Relaxed structures: GaAs/In0.8125Ga0.1875As0.0625P0.9375 on GaAs(001)

Each layer is strained to the substrate's lattice, and an alloy is one quasirandom cell.

Bulk In0.8125Ga0.1875As0.0625P0.9375, strained in its (001) plane (1 As, 3 Ga, 13 In and 15 P atoms), relaxed in r2SCAN+rVV10:
32
Lattice="7.9917 0 0 0 7.9917 0 0 0 11.9588" pbc="T T T"
In 0.04 4.036 0.745
In 3.954 4.037 0.736
In 3.951 7.942 0.737
In 0.037 7.95 0.748
P 5.989 4.015 2.204
P 5.995 7.969 2.228
P 2 4.101 2.329
P 1.987 7.876 2.351
In 2.014 2.006 3.731
In 5.981 2.011 3.727
Ga 1.982 5.972 3.77
In 6.016 5.977 3.766
P 3.898 5.992 5.14
P 0.1 5.9 5.234
P 3.99 1.994 5.26
As 0.014 2.095 5.357
In 3.964 4.035 6.724
In 3.953 7.949 6.724
Ga 0.044 4.08 6.764
In 0.036 7.914 6.765
P 6.089 4.024 8.111
P 1.915 4.104 8.231
P 5.979 7.984 8.207
P 2.006 7.89 8.325
In 1.982 2.022 9.692
In 6.011 2.029 9.687
Ga 1.986 5.978 9.694
In 6.001 5.977 9.698
P 0.101 5.992 11.115
P 3.891 5.977 11.091
P 0.009 1.999 11.238
P 3.987 2.006 11.212

A superlattice of the two layers (26 As, 28 Ga, 20 In and 22 P atoms), relaxed in r2SCAN:
96
Lattice="7.9917 0 0 0 7.9917 0 0 0 34.8895" pbc="T T T"
Ga 3.978 4.012 0.704
Ga 0.016 4.06 0.736
Ga 0.015 7.928 0.744
Ga 3.978 7.975 0.708
As 2.005 4.004 2.148
As 5.985 4.027 2.114
As 5.984 7.959 2.118
As 2.005 7.982 2.152
Ga 1.996 1.998 3.541
Ga 5.994 1.998 3.499
Ga 2.007 5.992 3.561
Ga 5.982 5.992 3.558
As 4.005 1.998 4.936
As 7.981 1.998 4.934
As 3.996 5.993 4.972
As 7.989 5.993 4.952
Ga 3.998 0.007 6.36
Ga 7.988 0.003 6.352
Ga 3.998 3.988 6.36
Ga 7.988 3.992 6.352
As 1.995 0.003 7.764
As 5.996 0.001 7.768
As 1.995 3.991 7.763
As 5.995 3.993 7.767
Ga 1.996 1.998 9.175
Ga 5.995 1.998 9.175
Ga 1.996 5.992 9.173
Ga 5.994 5.992 9.174
As 3.996 1.998 10.579
As 7.991 1.998 10.583
As 3.997 5.992 10.584
As 7.989 5.991 10.588
Ga 3.998 0.002 11.989
Ga 7.989 0.003 11.992
Ga 3.998 3.991 11.993
Ga 7.989 3.99 11.999
As 1.998 0.003 13.391
As 5.993 0.01 13.406
As 2 3.991 13.4
As 5.99 3.982 13.414
Ga 2.002 1.992 14.812
Ga 1.998 5.997 14.797
Ga 5.993 5.996 14.801
Ga 5.988 1.992 14.852
As 0.021 1.991 16.224
As 3.973 1.98 16.243
As 0.001 5.996 16.183
As 3.994 6.006 16.185
In 0.024 4.013 17.84
In 3.973 4.024 17.835
In 0.022 7.969 17.853
In 3.972 7.957 17.887
P 5.992 3.992 19.32
P 2 4.102 19.407
P 6.01 7.991 19.365
P 1.978 7.874 19.452
In 2.014 2.01 20.822
In 5.987 2.016 20.87
Ga 1.982 5.966 20.865
In 6.02 5.97 20.864
P 3.899 5.99 22.235
P 0.102 5.899 22.331
P 3.978 1.994 22.368
As 0.031 2.101 22.468
In 3.964 4.036 23.825
In 3.951 7.946 23.825
Ga 0.048 4.088 23.864
In 0.037 7.914 23.861
P 6.093 4.027 25.204
P 1.915 4.107 25.326
P 5.981 7.985 25.304
P 2.003 7.889 25.424
In 1.978 2.026 26.783
In 6.019 2.034 26.782
Ga 1.982 5.975 26.785
In 6.008 5.977 26.794
P 0.105 5.989 28.213
P 3.89 5.965 28.168
P 0.013 2.005 28.341
P 3.987 2.021 28.294
In 3.949 7.941 29.74
In 0.045 4.041 29.814
In 3.949 4.043 29.791
In 0.043 7.949 29.801
P 5.972 7.956 31.236
P 5.983 4.03 31.259
P 2.007 4.109 31.403
P 2.017 7.876 31.379
In 5.949 1.991 32.725
In 2.037 1.99 32.772
Ga 2.005 5.998 32.827
In 5.987 6 32.813
P 0.092 5.999 34.248
P 4.005 1.996 34.332
As 7.977 1.993 34.325
P 3.902 5.996 34.258
